Relaxed structures: MgSc on amorphous HfSiO4

The learned potential PET-MAD made the oxide and the electrode by melting and quenching. DFT then relaxed the atoms toward forces of 0.1 eV/Å.

A periodic stack of oxide and electrode (Hf19Mg25O76Sc25Si19), relaxed in r2SCAN:
164
Lattice="10.5 0 0 0 10.5 0 0 0 25.7998" pbc="T T T"
O 7.084 5.637 0.209
Si 6.291 7.07 0.194
O 5.053 4.075 0.283
Si 3.472 4.444 0.333
O 3.032 8.661 0.25
Si 2.712 10.253 0.291
Si 6.674 4.069 0.419
O 3.043 6.019 0.433
O 7.263 8.26 0.663
Si 10.171 0.142 0.914
O 10.348 6.293 0.884
O 6.574 0.546 0.99
O 3.86 0.528 1.11
O 1.333 0.146 1.168
Si 3.512 7.391 1.182
O 5.11 7.154 1.313
O 2.954 3.791 1.733
O 9.51 9.395 1.661
O 9.839 1.422 1.844
O 7.337 3.527 1.78
Si 5.218 0.639 1.981
Hf 7.62 9.466 2.191
O 0.23 3.552 2.474
O 2.897 7.646 2.63
Hf 0.091 5.551 2.708
O 5.515 9.748 2.828
O 5.027 1.816 3.027
Hf 8.748 2.858 2.964
Hf 1.095 1.589 3.098
Si 2.995 4.16 3.305
O 7.848 0.794 3.456
O 1.997 5.408 3.63
O 9.044 4.713 3.838
O 10.3 7.085 3.95
O 7.535 8.456 3.942
O 2.516 2.751 4.011
O 4.436 4.361 3.995
O 1.557 0.091 4.186
O 10.193 1.934 4.523
O 5.08 7.186 4.476
Hf 3.01 7.197 4.585
O 7.62 2.889 4.817
Hf 5.503 9.143 4.799
Si 7.415 1.264 4.957
Hf 4.412 2.244 4.964
O 5.921 0.729 5.309
O 3.629 9.1 5.277
Si 7.803 7.815 5.426
O 7.461 6.23 5.45
Si 10.491 7.237 5.544
Hf 5.433 5.406 5.673
O 1.411 7.992 5.714
Hf 8.714 4.556 5.875
O 8.462 0.798 6.109
Si 9.905 1.594 6.121
O 3.51 5.938 6.055
O 9.245 8.193 6.09
Hf 2.071 10.146 6.1
O 5.222 3.446 6.243
O 3.29 1.242 6.279
O 10.252 5.822 6.291
O 6.762 8.657 6.338
O 9.839 3.079 6.79
O 0.443 0.62 6.859
Mg 3.409 5.947 8.014
Mg 6.014 3.74 8.128
Sc 8.441 8.915 8.345
Mg 3.317 1.687 8.405
Mg 0.644 3.664 8.393
Mg 3.19 9.037 8.875
Mg 6.211 6.604 9.173
Sc 0.525 10.368 9.173
Mg 8.298 1.627 9.495
Sc 0.704 6.997 9.469
Mg 8.566 4.595 10.202
Sc 3.092 4.2 10.372
Mg 6.004 9.616 10.464
Mg 5.662 2.343 10.885
Sc 0.564 2.287 11.129
Sc 3.745 7.339 11.143
Sc 8.423 7.445 11.278
Sc 3.097 0.355 11.386
Mg 8.722 10.46 11.8
Sc 0.609 5.279 12.075
Sc 0.859 8.584 12.146
Sc 6.034 4.955 12.723
Sc 8.657 2.967 12.873
Sc 3.067 2.988 13.067
Sc 5.95 8.283 13.358
Mg 3.178 6.067 13.633
Sc 0.651 0.917 13.893
Sc 5.905 1.384 13.877
Mg 8.785 5.965 13.962
Mg 3.211 9.374 14.065
Mg 8.793 8.918 14.363
Mg 0.719 7.085 15.054
Sc 0.988 3.82 15.245
Mg 7.665 3.726 15.528
Mg 4.553 4.32 15.628
Sc 3.202 1.473 15.754
Mg 6.745 6.633 15.925
Mg 8.623 0.918 15.99
Sc 3.538 7.352 16.412
Mg 1.047 9.656 16.368
Sc 5.943 9.672 16.359
Mg 5.829 2.209 17.444
Sc 9.863 5.554 17.405
Sc 8.826 8.493 17.526
Sc 0.796 1.822 17.909
Si 7.167 4.755 18.117
Sc 2.547 4.48 18.188
Mg 3.571 9.919 18.218
Sc 5.634 7.296 18.539
O 8.708 4.559 18.859
Mg 1.499 7.409 18.872
O 9.682 7.466 19.089
Mg 6.788 10.297 19.057
O 9.917 1.952 19.515
O 1.761 2.901 19.5
O 6.337 5.59 19.507
Hf 10.312 4.097 20.01
O 3.674 4.247 20.336
O 7.643 0.955 20.535
Si 9.827 7.217 20.704
Si 9.174 1.519 20.869
O 5.904 2.91 20.924
Si 2.597 3.174 20.888
O 0.924 7.638 20.983
Hf 5.478 4.841 21.121
O 9.677 5.685 21.156
Si 6.412 1.524 21.5
O 5.32 0.359 21.564
O 9.058 3.016 21.575
O 8.884 8.233 21.574
O 1.395 4.004 21.676
O 9.855 0.484 21.867
O 3.106 2.037 21.913
O 6.418 7.873 22.233
O 4.404 6.166 22.305
O 1.907 9.986 22.282
O 6.852 4.88 22.619
Hf 1.879 7.956 22.69
Hf 3.731 0.295 22.815
O 7.175 1.847 22.933
Si 7.877 8.286 22.859
Si 5.082 7.431 23.036
O 3.896 8.584 22.97
Hf 8.185 3.75 23.279
Hf 0.414 0.275 23.514
O 7.66 9.718 23.603
Hf 1.149 4.047 23.662
O 1.345 6.216 23.688
O 0.44 2.237 23.766
O 8.436 7.254 23.976
O 0.469 8.586 23.999
O 9.767 4.751 24.157
O 5.108 0.548 24.293
O 2.406 0.304 24.611
O 5.514 7.25 24.585
Hf 6.944 0.731 24.653
Hf 10.165 6.747 24.765
O 2.688 3.831 24.881
O 7.301 3.063 25.065
O 9.661 0.313 25.211

A periodic stack of oxide and electrode (Hf19Mg25O76Sc25Si19), relaxed in r2SCAN:
164
Lattice="10.5 0 0 0 10.5 0 0 0 26.3419" pbc="T T T"
Si 4.305 5.604 0.095
Si 9.187 6.728 0.05
Si 1.707 7.172 0.17
O 8.994 0.74 0.435
O 8.78 8.322 0.353
O 5.237 6.826 0.511
Hf 5.944 3.239 0.579
O 3.844 0.198 0.893
O 5.948 9.301 1.019
O 1.717 8.566 1.072
O 6.198 1.427 1.258
O 4.097 4.477 1.264
Hf 1.974 0.152 1.396
Si 5.286 0.167 1.647
O 8.943 6.13 1.563
O 1.975 6.217 1.604
Si 5.507 7.881 1.707
O 0.197 3.96 1.888
Hf 2.113 3.866 2.02
Si 9.087 0.877 2.057
O 6.782 4.283 2.167
O 0.156 0.509 2.466
O 2.256 1.889 2.531
O 6.763 7.429 2.591
O 4.155 8.078 2.565
Hf 8.542 8.176 2.568
O 8.252 10.097 2.606
O 8.721 2.309 2.696
Hf 8.985 4.318 2.768
Hf 2.163 7.605 3.031
O 5.126 0.083 3.24
O 2.34 9.676 3.321
O 0.103 8.029 3.366
Si 6.072 4.338 3.666
O 5.072 5.614 3.821
O 5.235 2.986 3.93
O 2.279 4.504 3.933
Hf 1.284 0.861 4.305
O 9.932 5.248 4.265
O 7.378 4.498 4.616
Hf 4.172 9.485 4.565
O 8.526 8.405 4.712
O 3.226 7.266 4.794
Si 10.137 8.515 4.907
Si 4.763 6.629 5.045
O 5.595 8.03 5.012
O 3.089 0.731 5.167
O 0.932 2.589 5.15
O 0.217 9.959 5.264
Si 1.937 3.841 5.373
Hf 4.738 1.937 5.541
Si 10.241 5.742 5.75
O 5.521 0.05 5.821
O 0.21 7.309 5.832
Mg 7.034 9.007 5.985
O 3.281 3.396 6.182
O 1.087 4.934 6.34
O 5.235 5.839 6.408
O 6.03 2.897 6.775
Hf 7.091 4.678 6.819
O 9.001 5.564 6.768
Mg 4.827 10.149 7.773
Mg 2.632 8.225 8.081
Sc 4.201 3.671 8.196
Sc 5.378 6.835 8.309
Sc 6.731 1.921 8.564
Sc 1.453 5.269 8.566
Sc 8.728 6.584 8.702
Mg 0.012 9.158 8.925
Mg 9.444 3.368 8.96
Mg 7.461 9.322 8.975
Sc 2.214 0.94 9.065
Sc 6.808 4.546 10.039
Mg 4.224 9.325 10.623
Sc 9.541 0.93 10.658
Sc 3.857 5.404 10.722
Sc 1.701 7.533 10.86
Sc 4.538 2.082 11.034
Sc 1.639 3.095 11.002
Mg 10.11 5.361 11.142
Mg 6.358 7.246 11.274
Mg 9.119 8.35 11.401
Mg 6.81 10.259 11.625
Sc 1.714 0.06 12.069
Mg 7.304 2.48 12.298
Mg 10.083 2.77 13.248
Sc 2.035 5.197 13.348
Sc 8.095 5.407 13.289
Sc 3.893 7.687 13.253
Sc 5.096 4.481 13.459
Sc 4.717 0.304 13.728
Mg 0.266 7.566 13.669
Mg 9.247 10.432 13.769
Mg 7.073 8.291 14.053
Sc 2.458 2.365 14.23
Sc 2.033 9.701 15.214
Sc 7.141 2.926 15.405
Sc 10.198 4.8 15.47
Sc 6.863 5.945 16.091
Mg 10.058 1.52 16.213
Mg 2.258 6.654 16.245
Mg 4.804 8.445 16.186
Sc 9.447 8.018 16.296
Sc 4.159 3.995 16.439
Mg 7.252 10.321 16.457
Mg 4.348 1.026 16.584
Mg 1.317 3.516 17.913
Mg 8.83 4.392 17.911
Mg 2.832 9.445 18.325
Mg 6.455 2.661 18.721
Si 3.526 2.09 18.978
O 3.61 0.474 19.518
O 2.019 2.561 19.624
O 4.712 2.969 19.78
O 2.899 8.649 20.139
O 7.093 2.503 20.682
O 1.371 6.511 20.927
O 4.053 6.449 21.107
Si 2.71 7.379 21.071
O 10.07 1.733 21.372
Hf 3.575 10.203 21.472
Hf 1.436 2.216 21.552
Hf 5.305 2.893 21.741
O 3.62 1.703 21.764
O 0.977 4.084 21.871
O 7.948 10.069 21.907
Hf 8.241 1.522 21.997
O 5.368 9.494 22.039
O 1.611 0.102 22.119
Si 0.771 5.621 22.172
O 6.197 5.108 22.255
Si 4.711 5.741 22.407
O 9.74 6.043 22.422
O 3.917 4.305 22.628
O 2.625 8.147 22.575
Si 6.836 9.177 22.677
O 7.223 7.615 22.804
O 6.296 1.584 22.912
Hf 7.999 5.813 23.229
O 8.351 3.699 23.362
O 1.724 5.947 23.484
O 4.353 6.692 23.683
O 1.78 2.298 23.867
Si 2.776 7.104 23.942
O 3.566 10.34 23.894
Hf 1.544 10.028 24.011
O 8.627 1.308 24.165
O 10.161 9.477 24.336
O 6.798 9.76 24.291
Hf 5.152 0.837 24.351
Hf 3.583 3.402 24.437
Si 8.65 2.851 24.713
O 2.102 8.202 24.982
O 8.338 6.118 25.165
O 10.14 3.064 25.336
O 5.049 4.661 25.34
Hf 8.605 9.991 25.317
Si 1.081 2.375 25.36
O 4.631 2.185 25.702
O 2.939 6.234 25.723
O 1.246 0.769 25.816
O 7.55 3.197 25.837
O 0.257 6.668 26.012
O 2.132 3.256 26.206

A periodic stack of oxide and electrode (Hf19Mg25O76Sc25Si19), relaxed in r2SCAN:
164
Lattice="10.5 0 0 0 10.5 0 0 0 26.3019" pbc="T T T"
O 10.277 8.607 0.019
O 5.616 8.412 0.094
Hf 1.585 9.367 0.097
O 3.668 10.032 0.052
O 1.777 3.317 0.33
Si 8.733 8.746 0.325
O 8.143 10.29 0.349
Hf 7.62 4.188 0.707
O 4.093 1.998 0.773
O 1.127 0.535 0.903
Hf 0.247 4.715 1.063
O 7.246 2.181 1.356
O 2.634 8.092 1.53
Si 7.518 0.587 1.611
O 8.371 7.982 1.682
Hf 2.085 1.969 1.829
Hf 4.552 9.033 1.828
O 5.992 0.146 2.042
O 8.829 5.206 2.012
O 5.998 4.184 2.302
O 0.582 6.648 2.36
Hf 5.251 2.286 2.477
O 0.426 3.16 2.495
O 5.164 7.289 2.515
O 3.357 0.234 2.599
O 8.524 0.383 2.87
Si 1.82 7.62 2.907
O 3.443 3.11 3.034
Hf 9.142 6.897 3.188
O 1.216 9.087 3.436
Hf 5.679 5.771 3.616
O 1.643 1.272 3.872
Si 2.432 10.185 3.881
O 7.402 6.523 4.128
O 2.501 6.761 4.115
Hf 10.305 2.416 4.311
O 5.09 1.755 4.4
O 8.941 8.605 4.357
Si 8.71 10.203 4.357
O 8.382 3.001 4.524
O 10.099 5.826 4.932
Hf 3.142 2.696 5.039
O 9.803 0.629 5.057
O 7.251 10.186 5.143
O 6.084 4.391 5.212
O 5.142 6.934 5.307
O 1.145 3.383 5.418
O 3.413 4.584 5.541
O 2.777 10.258 5.515
Hf 3.488 8.257 5.56
Si 7.374 3.525 5.689
Hf 6.916 8.112 5.683
Hf 1.615 5.527 5.87
Hf 5.662 0.683 6.055
O 5.207 9.216 6.319
Si 9.295 5.736 6.379
O 1.834 7.453 6.455
O 6.777 2.333 6.649
O 8.316 4.479 6.606
O 8.483 7.096 6.64
O 3.98 1.874 6.747
Mg 4.934 5.417 6.659
O 0.057 5.48 7.384
Mg 2.742 0.387 7.71
Sc 5.251 2.579 8.338
Sc 1.943 7.663 8.46
Mg 8.099 7.742 8.482
Sc 5.115 8.741 8.502
Mg 7.558 0.092 9.002
Mg 3.351 5.059 9.209
Mg 6.187 5.743 9.43
Sc 0.287 5.187 9.483
Mg 0.011 1.021 9.656
Mg 7.958 3.086 10.113
Mg 2.542 2.41 10.217
Sc 2.545 9.775 10.575
Sc 5.242 0.742 10.816
Sc 9.773 8.665 10.793
Mg 4.027 6.906 11.397
Sc 6.552 8.479 11.498
Sc 5.354 3.802 11.635
Mg 8.377 5.827 11.586
Sc 8.317 0.664 12.011
Sc 10.326 3.033 12.113
Sc 2.329 4.539 12.444
Mg 1.309 7.415 12.446
Mg 3.137 1.578 12.951
Sc 0.684 10.416 13.219
Mg 3.869 9.055 13.562
Mg 7.629 3.279 13.697
Mg 6.006 0.613 13.923
Sc 8.484 8.576 13.907
Sc 6.281 6.235 13.982
Sc 9.976 5.635 14.239
Sc 4.542 3.49 14.757
Sc 3.196 6.249 14.837
Sc 1.133 3.019 15.022
Mg 0.747 8.326 15.449
Sc 9.05 0.563 15.546
Sc 2.833 0.459 16.089
Sc 6.009 8.942 16.212
Mg 8.619 3.754 16.396
Mg 6.047 1.666 16.762
Sc 5.529 5.716 16.925
Mg 1.047 5.542 17.009
Sc 8.595 7.385 17.149
Mg 3.174 8.01 17.337
Mg 3.244 3.157 17.631
Mg 0.337 1.848 17.737
Mg 0.438 9.489 18.158
Sc 7.929 10.472 18.64
Mg 4.332 0.059 18.775
O 0.597 4.994 19.099
O 8.652 6.418 19.145
O 8.757 3.774 19.59
O 3.15 4.021 19.568
Si 9.551 5.19 19.71
O 6.146 3.724 20.111
Si 1.851 4.756 20.201
Hf 7.53 7.831 20.386
O 7.061 9.744 20.409
O 7.617 1.567 20.514
O 5.002 0.654 20.575
Hf 4.538 2.708 20.563
Si 7.608 3.201 20.597
O 2.178 6.231 20.766
O 1.264 3.761 21.333
O 9.813 5.441 21.263
Si 6.505 0.604 21.385
O 5.922 7.182 21.447
O 8.865 7.73 21.864
O 2.278 8.674 21.871
O 7.95 3.681 22.106
Si 2.181 7.096 22.145
O 1.892 1.428 22.299
O 5.767 2.053 22.283
O 3.61 3.389 22.35
Si 9.679 6.475 22.487
Si 1.995 3.007 22.563
Si 5.243 6.595 22.782
O 7.081 10.442 22.789
O 3.614 6.612 22.87
O 0.742 6.769 22.931
O 5.897 5.069 23.004
Hf 2.699 10.242 23.017
Si 7.49 4.548 23.384
O 4.54 9.669 23.474
O 8.633 5.708 23.563
Hf 5.002 3.027 23.923
O 1.506 3.631 23.968
O 5.874 7.376 24.115
Hf 6.222 9.707 24.333
O 3.552 1.555 24.479
O 1.665 9.671 24.493
O 6.979 3.634 24.651
O 3.813 4.248 25.036
O 5.785 0.927 25.321
Si 2.213 4.248 25.322
O 7.851 8.156 25.338
Si 6.477 7.259 25.673
Si 4.224 0.948 25.831
O 1.418 5.552 25.896
O 9.389 3.943 26.224
O 6.734 5.831 26.267
